Relaxed structures: F-43m CdSe(110) on I-43d Th3P4(110)

2 cells of CdSe(110) on 1 of Th3P4(110), with [1-12] along [1-1-1]; the film is strained by +0.1% and +0.1% in the plane and +0.0% along its normal. The learned potential PET-MAD placed the film on the substrate, for up to three pairs of terminations. DFT then relaxed up to 6 Å on each side of the interface, with the rest of the substrate held and the rest of the film rigid, and the same atoms of each slab alone.

The interface (22 Cd, 32 P, 22 Se and 24 Th atoms), relaxed in r2SCAN+rVV10:
100
Lattice="7.4907 0 0 -2.4969 7.0623 0 0 0 60.48" pbc="T T F"
P 0.758 3.299 6.614
P 4.125 0.648 7.483
Th -0.396 5.726 7.463
Th 6.731 1.592 8.177
P 4.274 5.621 8.415
Th 2.901 3.058 8.611
P 1.594 0.662 9.611
P 0.381 4.24 9.669
Th 1.909 6.637 10.354
P 5.282 2.335 10.507
Th 5.569 5.275 11.051
P 2.857 4.051 11.63
Th 0.604 2.215 11.865
P 2.571 0 12.6
P 6.316 0 12.6
Th 4.37 2.207 13.364
P -0.857 4.085 13.559
Th 1.873 5.297 14.129
P 1.64 2.319 14.699
Th -1.873 6.621 14.893
P 5.385 0.658 15.658
P 4.137 4.189 15.658
Th -0.624 3.09 16.422
P 0.392 5.851 16.617
Th 3.121 1.766 17.187
P 0.392 0.554 17.757
Th 3.121 5.738 17.951
P 1.322 3.531 18.716
P 5.067 3.531 18.716
Th -0.624 5.738 19.48
P 4.137 0.554 19.675
Th -0.624 1.766 20.245
P 4.137 5.851 20.815
Th 3.121 3.09 21.009
P 1.64 0.658 21.774
P 0.392 4.189 21.774
Th 1.873 6.621 22.538
P 5.385 2.319 22.733
Th -1.873 5.297 23.303
P 2.888 4.085 23.873
Th 0.624 2.207 24.067
P 2.571 0 24.832
P 6.316 0 24.832
Th 4.381 2.209 25.624
P -0.834 4.06 25.804
Th 1.897 5.295 26.347
P 1.679 2.306 26.989
Th -1.845 6.596 27.103
P 5.388 0.692 27.907
P 4.144 4.165 27.909
Th -0.593 3.078 28.754
P 0.481 5.84 28.794
Th 3.081 1.713 29.466
P 0.376 0.542 29.887
Th 3.181 5.776 30.106
P 5.147 3.744 30.901
Se 1.431 3.5 31.214
Cd -0.832 5.846 31.319
Se 4.046 0.142 32.182
Cd 4.454 2.685 32.943
Cd 0.872 2.434 33.692
Se -1.827 6.884 33.864
Cd 3.144 6.272 34.19
Se 2.966 3.679 34.737
Se -0.435 3.433 36.033
Cd -0.688 6.109 36.151
Se 1.819 7.056 36.32
Cd 4.656 2.578 36.474
Cd 0.661 2.607 38.395
Se 3.158 3.49 38.395
Cd 3.158 6.138 38.395
Se -1.836 7.021 38.395
Cd 4.406 2.607 40.555
Se -0.588 3.49 40.555
Cd -0.588 6.138 40.555
Se 1.909 7.021 40.555
Cd 0.661 2.607 42.715
Se 3.158 3.49 42.715
Cd 3.158 6.138 42.715
Se -1.836 7.021 42.715
Cd 4.406 2.607 44.875
Se -0.588 3.49 44.875
Cd -0.588 6.138 44.875
Se 1.909 7.021 44.875
Cd 0.661 2.607 47.035
Se 3.158 3.49 47.035
Cd 3.158 6.138 47.035
Se -1.836 7.021 47.035
Cd 4.444 2.584 49.139
Cd -0.55 6.116 49.139
Se -0.549 3.466 49.225
Se 1.947 6.997 49.225
Se 3.171 3.479 51.294
Se -1.823 7.01 51.294
Cd 0.677 2.596 51.459
Cd 3.174 6.127 51.459
Cd 4.804 2.326 52.952
Cd -0.19 5.857 52.952
Se -0.447 3.39 53.684
Se 2.05 6.921 53.684

The slab of I-43d Th3P4(110) alone (32 P and 24 Th atoms), relaxed in r2SCAN+rVV10:
56
Lattice="7.4907 0 0 -2.4969 7.0623 0 0 0 38.4" pbc="T T F"
P 0.758 3.299 7.102
P 4.125 0.648 7.971
Th -0.396 5.726 7.951
Th 6.731 1.592 8.665
P 4.274 5.621 8.903
Th 2.901 3.058 9.099
P 1.594 0.662 10.099
P 0.381 4.24 10.158
Th 1.909 6.637 10.842
P 5.282 2.335 10.995
Th 5.569 5.275 11.539
P 2.857 4.051 12.118
Th 0.604 2.215 12.353
P 2.571 0 13.088
P 6.316 0 13.088
Th 4.37 2.207 13.852
P -0.857 4.085 14.047
Th 1.873 5.297 14.617
P 1.64 2.319 15.187
Th -1.873 6.621 15.381
P 5.385 0.658 16.146
P 4.137 4.189 16.146
Th -0.624 3.09 16.91
P 0.392 5.851 17.105
Th 3.121 1.766 17.675
P 0.392 0.554 18.245
Th 3.121 5.738 18.439
P 1.322 3.531 19.204
P 5.067 3.531 19.204
Th -0.624 5.738 19.968
P 4.137 0.554 20.163
Th -0.624 1.766 20.733
P 4.137 5.851 21.303
Th 3.121 3.09 21.497
P 1.64 0.658 22.262
P 0.392 4.189 22.262
Th 1.873 6.621 23.026
P 5.385 2.319 23.221
Th -1.873 5.297 23.791
P 2.888 4.085 24.361
Th 0.624 2.207 24.555
P 2.571 0 25.32
P 6.316 0 25.32
Th 4.36 2.217 26.077
P -0.869 4.071 26.32
Th 1.845 5.275 26.89
P 1.583 2.333 27.404
Th -1.846 6.63 27.571
P 5.362 0.627 28.348
P 4.128 4.202 28.316
Th -0.818 3.062 29.293
P 0.603 5.624 29.552
Th 3.03 1.6 29.756
P 0.41 0.665 30.415
Th 3.383 5.711 30.532
P 4.545 3.294 31.35

The strained slab of F-43m CdSe(110) alone (22 Cd and 22 Se atoms), relaxed in r2SCAN+rVV10:
44
Lattice="7.4907 0 0 -2.4969 7.0623 0 0 0 35.84" pbc="T T F"
Se -0.063 3.37 6.951
Se 2.432 6.902 6.954
Cd 5.19 2.304 7.685
Cd 0.195 5.835 7.684
Cd 1.065 2.573 9.174
Cd 3.562 6.104 9.175
Se 3.558 3.456 9.343
Se -1.435 6.987 9.343
Se -0.163 3.444 11.407
Se 2.334 6.974 11.406
Cd 4.832 2.561 11.496
Cd -0.162 6.093 11.497
Cd 1.046 2.586 13.6
Se 3.543 3.468 13.6
Cd 3.543 6.117 13.6
Se -1.451 7 13.6
Cd 4.791 2.586 15.76
Se -0.202 3.468 15.76
Cd -0.202 6.117 15.76
Se 2.294 7 15.76
Cd 1.046 2.586 17.92
Se 3.543 3.468 17.92
Cd 3.543 6.117 17.92
Se -1.451 7 17.92
Cd 4.791 2.586 20.08
Se -0.202 3.468 20.08
Cd -0.202 6.117 20.08
Se 2.294 7 20.08
Cd 1.046 2.586 22.24
Se 3.543 3.468 22.24
Cd 3.543 6.117 22.24
Se -1.451 7 22.24
Cd 4.829 2.563 24.345
Cd -0.165 6.094 24.345
Se -0.164 3.444 24.43
Se 2.333 6.975 24.43
Se 3.556 3.458 26.499
Se -1.438 6.989 26.499
Cd 1.062 2.575 26.665
Cd 3.559 6.106 26.665
Cd 5.189 2.304 28.158
Cd 0.195 5.835 28.158
Se -0.062 3.369 28.889
Se 2.435 6.9 28.889
